Relaxed point defects in Th2Se5 (Pbcn)

Each is one defect in a periodic cell, named by the atoms that it adds and removes. Nearby atoms may have rearranged, and its site needn't be the most stable one. Unless it was free, the lattice is the bulk crystal's, which may come from another functional.

V in place of one Th atom (Se40Th15V, atomic moments summing to 1.1 μB), loosely relaxed in r2SCAN:
56
Lattice="-8.0277 0 -8.0397 -8.0277 0 8.0397 -8.0277 10.7237 0" pbc="T T T"
Se -8.977 1.072 -6.878
Se -7.177 1.061 -5.077
Se -13.028 6.483 -5.056
Se -9.016 4.252 -5.039
Th -14.107 3.804 -4.15
Th -10.007 1.531 -4.043
Th -10.043 7.071 -4.014
Th -14.1 9.139 -4.043
Se -5.034 1.11 -3.083
Se -10.917 4.297 -3.139
Se -15.127 6.463 -2.958
Se -13.034 1.244 -2.918
Se -17.121 9.577 -2.917
Se -8.011 2.655 -2.007
Se -12.063 8.069 -1.995
Se -15.831 2.663 -1.881
Se -12.783 4.473 -1.291
Se -4.88 4.216 -1.148
Se -2.947 1.104 -0.98
Se -11.113 1.242 -1.003
Se -17.092 6.463 -0.958
Se -9.004 6.487 -1.022
Se -15.118 9.594 -1.041
V -13.498 2.342 -0.528
Th -5.908 1.549 -0.113
Th -6.042 6.92 0.005
Th -14.099 6.963 0.038
Th -18.186 9.128 0.039
Th -17.95 3.713 0.06
Th -9.897 3.819 0.058
Th -10.03 9.136 0.054
Se -14.979 4.129 0.923
Se -21.182 9.633 0.912
Se -6.996 4.183 0.975
Se -9.036 1.098 1.073
Se -19.107 6.448 1.066
Se -11.117 6.459 1.088
Se -13.022 9.599 1.056
Se -12.176 2.674 1.77
Se -4.021 2.643 1.999
Se -16.082 8.094 2.034
Se -8.08 7.986 2.056
Se -19.221 9.598 2.911
Se -7.103 1.088 2.991
Se -9.072 4.136 3.05
Se -13.091 6.465 3.046
Se -11.134 9.566 3.081
Th -14.105 3.712 3.911
Th -10.033 1.415 4.043
Th -10.067 6.902 4.055
Th -14.089 9.14 4.128
Se -11.043 4.139 5.022
Se -15.097 6.452 5.052
Se -16.954 9.597 5.181
Se -12.064 7.987 6.048
Se -14.971 9.63 7.134

V in place of one Th atom (Se40Th15V, charge +2, atomic moments summing to 2.4 μB), relaxed in r2SCAN:
56
Lattice="-8.0277 0 -8.0397 -8.0277 0 8.0397 -8.0277 10.7237 0" pbc="T T T"
Se -9.01 1.048 -6.845
Se -7.22 1.049 -5.063
Se -13.016 6.476 -5.059
Se -9.021 4.25 -5.037
Th -14.107 3.814 -4.151
Th -10.026 1.545 -4.031
Th -10.035 7.051 -4.02
Th -14.108 9.077 -4.012
Se -10.916 4.289 -3.139
Se -4.955 1.086 -3.031
Se -13.03 1.231 -2.902
Se -15.148 6.442 -2.932
Se -17.119 9.58 -2.9
Se -8.002 2.634 -2.022
Se -12.065 8.037 -1.987
Se -15.834 2.659 -1.881
Se -12.776 4.475 -1.3
Se -4.883 4.216 -1.147
Se -2.996 1.081 -1.047
Se -11.161 1.231 -1.011
Se -8.986 6.483 -1.038
Se -15.122 9.596 -1.033
Se -17.11 6.463 -0.938
V -13.523 2.349 -0.54
Th -5.944 1.566 -0.072
Th -17.973 3.741 0.046
Th -9.91 3.825 0.035
Th -6.042 6.908 0.012
Th -18.179 9.126 0.042
Th -14.106 6.948 0.05
Th -10.048 9.069 0.063
Se -14.963 4.117 0.919
Se -21.185 9.613 0.948
Se -7.004 4.193 0.977
Se -9.039 1.105 1.063
Se -19.109 6.442 1.062
Se -11.141 6.431 1.105
Se -13.011 9.592 1.071
Se -12.195 2.67 1.747
Se -4.007 2.644 1.986
Se -16.085 8.095 2.041
Se -8.087 7.965 2.067
Se -19.227 9.612 2.923
Se -7.089 1.097 2.972
Se -9.074 4.159 3.037
Se -13.102 6.464 3.065
Se -11.137 9.567 3.089
Th -14.098 3.736 3.926
Th -9.967 1.449 4.004
Th -10.072 6.894 4.071
Th -14.084 9.14 4.118
Se -11.034 4.133 5.017
Se -15.087 6.449 5.052
Se -16.941 9.601 5.197
Se -12.07 7.996 6.058
Se -14.984 9.633 7.158

Cr in place of one Th atom (CrSe40Th15, charge +2, atomic moments summing to 3.4 μB), loosely relaxed in r2SCAN:
56
Lattice="-8.0277 0 -8.0397 -8.0277 0 8.0397 -8.0277 10.7237 0" pbc="T T T"
Se -9.284 1.202 -7.067
Se -16.004 7.981 -6.003
Se -7.065 1.149 -5.137
Se -9.076 4.284 -5.037
Se -12.958 6.446 -5.027
Th -14.006 3.714 -4.123
Th -13.999 9.128 -4.078
Th -10.015 1.561 -4.034
Th -9.992 7.055 -3.967
Se -4.914 1.152 -3.164
Se -12.841 1.105 -2.996
Se -11.066 4.285 -2.989
Se -14.894 6.376 -2.983
Se -16.948 9.562 -3.024
Se -8.001 2.658 -2.04
Se -11.998 8.084 -1.99
Se -15.97 2.673 -1.919
Se -11.019 1.071 -1.221
Se -3.174 1.098 -1.19
Se -5.027 4.235 -1.096
Se -16.973 6.453 -1.083
Se -15.048 9.595 -1.072
Se -8.946 6.509 -1.01
Se -12.937 3.99 -0.532
Th -18.221 3.849 -0.184
Th -9.977 3.793 -0.1
Th -6.041 1.579 -0.016
Th -13.987 6.969 0.042
Th -5.974 6.978 0.037
Th -18.063 9.08 -0.023
Th -9.985 9.132 0.014
Cr -15.02 1.786 0.356
Se -9.061 1.104 1.008
Se -10.962 6.483 1.002
Se -21.031 9.665 1.008
Se -7.083 4.233 1.081
Se -19.112 6.469 1.052
Se -12.953 9.61 1.052
Se -15.402 4.23 1.19
Se -12.38 2.878 1.563
Se -4.037 2.681 1.951
Se -16.01 8.032 2.007
Se -7.047 1.062 2.924
Se -19.076 9.587 2.931
Se -9.02 4.121 2.974
Se -12.973 6.458 2.952
Se -10.952 9.554 3.003
Th -14.103 3.846 4.023
Th -9.97 6.887 4.023
Th -13.961 9.118 4.019
Th -9.845 1.397 4.118
Se -11.027 4.133 4.878
Se -15.068 6.527 5.094
Se -16.817 9.628 5.222
Se -12.009 8.006 6.014
Se -14.862 9.894 7.313

Cr in place of one Th atom (CrSe40Th15, atomic moments summing to 2 μB), relaxed in r2SCAN:
56
Lattice="-8.0277 0 -8.0397 -8.0277 0 8.0397 -8.0277 10.7237 0" pbc="T T T"
Se -8.976 1.066 -6.887
Se -7.161 1.059 -5.069
Se -8.998 4.253 -5.054
Se -13.019 6.49 -5.063
Th -9.986 1.535 -4.056
Th -14.084 3.819 -4.136
Th -10.034 7.057 -4.015
Th -14.091 9.135 -4.042
Se -5.028 1.101 -3.07
Se -10.939 4.279 -3.119
Se -15.124 6.477 -2.962
Se -13.048 1.22 -2.943
Se -17.113 9.583 -2.918
Se -8.011 2.652 -2.004
Se -12.055 8.042 -1.994
Se -15.862 2.7 -1.929
Se -12.783 4.4 -1.257
Se -4.883 4.209 -1.131
Se -2.95 1.099 -0.987
Se -11.102 1.216 -1.002
Se -8.999 6.489 -1.014
Se -15.105 9.579 -1.042
Se -17.071 6.457 -0.95
Cr -13.525 2.217 -0.514
Th -5.918 1.543 -0.096
Th -17.955 3.704 0.048
Th -14.078 6.949 0.024
Th -6.034 6.925 0.005
Th -18.172 9.128 0.038
Th -9.907 3.812 0.053
Th -10.021 9.139 0.05
Se -14.952 4.067 0.91
Se -21.168 9.641 0.914
Se -6.995 4.189 0.984
Se -9.005 1.088 1.075
Se -19.092 6.443 1.061
Se -11.087 6.476 1.087
Se -13.015 9.587 1.052
Se -12.119 2.697 1.819
Se -4.012 2.643 2.002
Se -16.069 8.08 2.03
Se -8.069 8.002 2.053
Se -19.208 9.59 2.912
Se -7.076 1.088 3
Se -9.052 4.145 3.042
Se -13.08 6.456 3.024
Se -11.129 9.577 3.079
Th -14.086 3.707 3.923
Th -10.023 1.417 4.029
Th -10.054 6.904 4.047
Th -14.083 9.122 4.123
Se -11.027 4.136 5.025
Se -15.097 6.443 5.056
Se -16.953 9.59 5.174
Se -12.054 7.979 6.045
Se -14.966 9.639 7.127

Cr in place of one Th atom (CrSe40Th15, charge -2, atomic moments summing to 3.4 μB), loosely relaxed in r2SCAN:
56
Lattice="-8.0277 0 -8.0397 -8.0277 0 8.0397 -8.0277 10.7237 0" pbc="T T T"
Se -8.845 1.112 -6.937
Se -12.005 2.694 -6.048
Se -8.943 4.262 -5.094
Se -12.985 6.464 -5.107
Se -7.03 1.099 -4.697
Th -10.037 6.961 -4.067
Th -10.045 1.63 -3.989
Th -14.027 9.071 -4.041
Th -14.039 3.753 -3.945
Se -12.916 1.124 -2.977
Se -15.11 6.468 -2.987
Se -17.054 9.563 -3.018
Se -5.02 1.112 -2.887
Se -11.13 4.312 -2.948
Se -8.043 2.78 -1.975
Se -12.027 8.059 -2.029
Se -11.082 1.12 -1.139
Se -3.036 1.119 -1.081
Se -15.095 9.581 -1.051
Se -13.062 4.231 -1.012
Se -4.992 4.24 -1.003
Se -17.07 6.478 -1.001
Se -9.007 6.483 -1.039
Th -6.061 1.594 0.048
Th -17.954 3.712 -0.004
Th -10.126 3.768 -0.03
Th -14.041 6.925 -0.019
Th -6.041 6.974 -0.018
Th -18.102 9.195 -0.026
Th -9.969 9.192 -0.016
Se -14.968 4.161 0.927
Se -21.183 9.714 0.922
Se -9.039 1.142 0.953
Cr -14.252 1.626 1.012
Se -19.064 6.487 0.992
Se -11.058 6.523 0.998
Se -13.003 9.606 1.01
Se -7.068 4.262 1.056
Se -12.106 2.625 2.024
Se -8.029 8.013 2.008
Se -16.055 8.075 1.996
Se -9.064 4.23 2.916
Se -19.166 9.608 2.92
Se -6.987 1.134 3.006
Se -13.037 6.513 2.977
Se -11.043 9.596 2.958
Th -9.982 1.554 4.012
Th -10.059 6.925 3.996
Th -14.041 9.192 4.041
Th -14.019 3.841 4.06
Se -11.092 4.232 5.009
Se -15.096 6.514 5.056
Se -16.97 9.578 5.077
Se -8.067 2.697 5.956
Se -12.044 8.037 6.011
Se -15.035 9.636 7.022

Cr in place of one Th atom (CrSe40Th15, charge -4, atomic moments summing to 3.4 μB), relaxed in r2SCAN:
56
Lattice="-8.0277 0 -8.0397 -8.0277 0 8.0397 -8.0277 10.7237 0" pbc="T T T"
Se -8.992 1.114 -6.873
Se -12.022 2.769 -6.065
Se -8.937 4.301 -5.098
Se -7.128 1.103 -5.02
Se -13.018 6.464 -5.046
Th -10.001 1.627 -3.997
Th -14.044 3.685 -3.992
Th -10.05 6.943 -4
Th -14.064 9.158 -4.047
Se -12.795 1.028 -3.346
Se -5.069 1.114 -2.976
Se -15.072 6.485 -2.981
Se -17.063 9.576 -2.986
Se -11.128 4.274 -2.923
Se -8.041 2.725 -2.003
Se -12.051 8.066 -1.997
Cr -13.794 1.527 -1.09
Se -11.234 1.144 -0.98
Se -3.023 1.121 -0.952
Se -5.008 4.228 -1.033
Se -17.057 6.51 -0.996
Se -9.023 6.475 -1.006
Se -15.104 9.579 -1.042
Se -13.12 4.191 -0.937
Th -6.047 1.569 0.033
Th -17.957 3.747 0.025
Th -10.126 3.674 0.024
Th -14.08 6.92 0.019
Th -6.025 6.957 -0.009
Th -18.155 9.242 0.005
Th -10.009 9.18 0.03
Se -8.994 1.105 0.9
Se -15.007 4.22 0.975
Se -7.053 4.253 1.017
Se -19.1 6.483 1.038
Se -11.074 6.485 1.025
Se -21.138 9.613 0.998
Se -13.021 9.596 1.057
Se -8.033 8.004 2.022
Se -16.087 8.068 2.021
Se -12.007 2.697 2.108
Se -19.171 9.569 2.95
Se -7.159 1.152 3.036
Se -8.98 4.245 2.988
Se -13.035 6.497 3.013
Se -11.009 9.528 2.983
Th -10.023 1.554 3.978
Th -14.032 3.75 3.96
Th -10.043 6.896 4.041
Th -14.095 9.217 4.032
Se -11.04 4.225 5.106
Se -15.092 6.492 5.072
Se -17.004 9.585 5.121
Se -8.023 2.629 6.019
Se -12.056 8.024 6.022
Se -14.996 9.672 7.094

Cr in place of one Th atom (CrSe40Th15, charge -3, atomic moments summing to 4.1 μB), loosely relaxed in r2SCAN:
56
Lattice="-8.0277 0 -8.0397 -8.0277 0 8.0397 -8.0277 10.7237 0" pbc="T T T"
Se -8.96 1.122 -6.948
Se -12.03 2.724 -6.035
Se -8.943 4.278 -5.108
Se -13.004 6.474 -5.079
Se -7.113 1.106 -4.839
Th -14.03 9.142 -4.054
Th -10.042 1.631 -4.019
Th -10.037 6.953 -4.042
Th -14.041 3.751 -3.933
Se -12.923 1.115 -2.983
Se -15.085 6.497 -2.996
Se -17.053 9.567 -3.01
Se -5.012 1.121 -2.923
Se -11.129 4.301 -2.937
Se -8.038 2.758 -1.995
Se -12.029 8.071 -2.024
Se -11.074 1.112 -1.142
Se -15.096 9.59 -1.055
Se -3.024 1.122 -1.004
Se -13.085 4.219 -0.975
Se -4.996 4.246 -1.021
Se -17.052 6.496 -1.013
Se -9.008 6.475 -1.03
Th -6.029 1.588 0.017
Th -17.959 3.733 -0.004
Th -10.122 3.753 -0.015
Th -14.05 6.925 -0.015
Th -6.043 6.966 -0.014
Th -18.108 9.192 -0.014
Th -9.985 9.189 -0.007
Cr -14.233 1.571 0.857
Se -14.982 4.206 0.939
Se -21.146 9.664 0.934
Se -9.023 1.138 0.964
Se -7.057 4.255 1.033
Se -19.084 6.493 1.011
Se -11.061 6.513 1.013
Se -13.008 9.601 1.026
Se -12.032 2.657 2.042
Se -8.031 8.024 2.011
Se -16.059 8.08 2.007
Se -9.018 4.239 2.945
Se -19.151 9.599 2.928
Se -6.984 1.129 3.011
Se -13.029 6.509 2.987
Se -11.043 9.58 2.984
Th -10.002 1.571 4.021
Th -14.019 3.776 3.999
Th -10.044 6.919 4.008
Th -14.046 9.184 4.056
Se -11.08 4.249 5.044
Se -15.083 6.492 5.052
Se -16.974 9.583 5.091
Se -8.066 2.696 5.97
Se -12.041 8.026 6.017
Se -15.022 9.63 7.042

Cr in place of one Th atom (CrSe40Th15, charge -1, atomic moments summing to 2.7 μB), loosely relaxed in r2SCAN:
56
Lattice="-8.0277 0 -8.0397 -8.0277 0 8.0397 -8.0277 10.7237 0" pbc="T T T"
Se -9 1.099 -6.901
Se -16.057 8.051 -6.032
Se -7.175 1.097 -5.075
Se -8.976 4.288 -5.119
Se -13.047 6.503 -5.05
Th -10.03 1.608 -4.066
Th -14.075 3.737 -3.979
Th -10.086 6.958 -4.027
Th -14.079 9.192 -4.022
Se -5.067 1.139 -3.036
Se -15.05 6.475 -2.999
Se -17.071 9.573 -2.985
Se -13.008 1.112 -2.883
Se -11.099 4.239 -2.949
Se -8.014 2.725 -2.025
Se -12.058 8.046 -2.004
Se -4.967 4.257 -1.077
Se -10.775 1.135 -1
Se -3.014 1.117 -0.961
Se -13.048 4.077 -0.977
Se -17.043 6.454 -1.035
Se -8.989 6.502 -1.047
Se -15.085 9.568 -1.036
Cr -13.024 1.622 -0.204
Th -5.951 1.579 -0.072
Th -17.967 3.734 0.003
Th -9.924 3.852 0.043
Th -14.069 6.897 0.019
Th -6.043 6.995 -0.036
Th -18.084 9.077 0.034
Th -10.027 9.171 0.018
Se -21.132 9.816 0.826
Se -15.014 4.155 0.952
Se -6.982 4.247 0.987
Se -19.147 6.47 1.048
Se -11.078 6.499 1.025
Se -13.037 9.584 1.035
Se -8.892 1.103 1.083
Se -12.019 2.618 1.927
Se -4.037 2.683 2.025
Se -16.071 8.04 2.018
Se -19.156 9.617 2.933
Se -7.104 1.096 2.974
Se -9.04 4.216 2.966
Se -13.062 6.482 2.991
Se -11.107 9.577 3.007
Th -14.1 3.744 3.909
Th -10.053 6.911 4.008
Th -10.043 1.549 4.088
Th -14.067 9.147 4.072
Se -11.158 4.226 5.007
Se -15.091 6.469 5.042
Se -17.007 9.566 5.11
Se -8.088 2.694 5.981
Se -12.041 8.007 6.022
Se -15.077 9.647 6.999

Cr in place of one Th atom (CrSe40Th15, charge +1, atomic moments summing to 4 μB), loosely relaxed in r2SCAN:
56
Lattice="-8.0277 0 -8.0397 -8.0277 0 8.0397 -8.0277 10.7237 0" pbc="T T T"
Se -9.277 1.138 -7.04
Se -12.049 2.708 -6.015
Se -6.975 1.129 -5.233
Se -8.96 4.236 -5.111
Se -13.009 6.466 -5.042
Th -14.039 9.148 -4.069
Th -10.023 1.62 -3.987
Th -9.983 6.924 -4.022
Th -13.963 3.739 -3.922
Se -12.86 1.093 -2.962
Se -4.9 1.104 -2.982
Se -15.021 6.463 -3.034
Se -16.977 9.602 -3.038
Se -11.096 4.288 -2.915
Se -16.066 2.643 -1.957
Se -7.981 2.68 -2.034
Se -12.015 8.042 -2.04
Se -11.018 1.102 -1.098
Se -3.121 1.104 -1.078
Se -17.004 6.468 -1.059
Se -15.06 9.588 -1.074
Se -13.056 4.127 -0.966
Se -5.015 4.249 -1.006
Se -8.946 6.482 -1.043
Th -6.037 1.571 0.036
Th -10.037 3.778 -0.035
Th -18.127 3.863 -0.015
Th -14.033 6.898 -0.049
Th -6.003 6.986 0.022
Th -18.043 9.116 -0.041
Th -10.047 9.072 -0.018
Cr -15.076 1.628 0.169
Se -15.005 4.077 0.942
Se -8.988 1.111 0.983
Se -7.038 4.249 1.048
Se -11.061 6.456 1.023
Se -13.001 9.579 1.01
Se -20.985 9.651 1.02
Se -19.112 6.504 1.064
Se -16.028 8.033 1.995
Se -8.018 8.016 2.001
Se -11.914 2.778 2.09
Se -19.094 9.579 2.919
Se -7.013 1.122 3.002
Se -8.963 4.209 2.954
Se -13.027 6.459 2.968
Se -11.016 9.577 2.966
Th -9.984 1.556 4.014
Th -14.033 3.767 3.996
Th -10.02 6.924 4.013
Th -13.988 9.16 3.98
Se -11.09 4.227 5.05
Se -15.033 6.516 5.046
Se -16.93 9.63 5.114
Se -12.036 8.05 6.018
Se -14.99 9.853 7.188

Cr in place of one Th atom (CrSe40Th15, charge +3, atomic moments summing to 1.3 μB), relaxed in r2SCAN:
56
Lattice="-8.0277 0 -8.0397 -8.0277 0 8.0397 -8.0277 10.7237 0" pbc="T T T"
Se -9.061 1.22 -7.022
Se -7.103 1.202 -5.212
Se -12.932 6.435 -5.06
Se -9.174 4.273 -4.889
Th -14.03 3.715 -4.156
Th -13.978 9.11 -4.116
Th -10.133 1.542 -3.967
Th -10.014 7.051 -3.99
Se -4.924 1.185 -3.3
Se -16.931 9.596 -3.097
Se -12.927 1.097 -2.992
Se -14.891 6.381 -2.999
Se -11.123 4.263 -2.927
Se -7.991 2.578 -2.042
Se -11.988 8.111 -2.022
Se -15.922 2.778 -1.837
Se -11.053 1.07 -1.153
Se -3.064 1.103 -1.11
Se -5.018 4.203 -1.087
Se -16.963 6.463 -1.107
Se -15.048 9.625 -1.126
Se -8.975 6.47 -1.042
Se -13.061 3.888 -0.392
Th -9.883 3.714 -0.12
Th -18.22 3.849 -0.142
Th -18.049 9.099 -0.056
Th -6.02 1.531 0.016
Th -5.96 6.947 -0.009
Th -14.012 7.035 0.009
Th -9.93 9.138 -0.008
Cr -14.814 2.197 0.477
Se -10.963 6.418 0.897
Se -21.051 9.622 0.946
Se -9.053 1.085 1.016
Se -7.08 4.206 1.048
Se -19.074 6.486 1.021
Se -12.925 9.61 1.044
Se -15.516 4.42 1.311
Se -12.609 2.733 1.651
Se -4.022 2.656 1.96
Se -7.969 7.95 2.008
Se -16.004 8.056 1.995
Se -12.924 6.431 2.895
Se -19.076 9.608 2.893
Se -7.028 1.052 2.987
Se -9.073 4.114 2.982
Se -10.921 9.564 2.958
Th -9.963 6.881 4.006
Th -13.923 9.092 4
Th -14.139 3.897 4.114
Th -9.865 1.414 4.175
Se -11.054 4.145 4.921
Se -15.065 6.542 5.085
Se -16.801 9.597 5.193
Se -11.965 7.988 5.974
Se -14.903 9.703 7.183
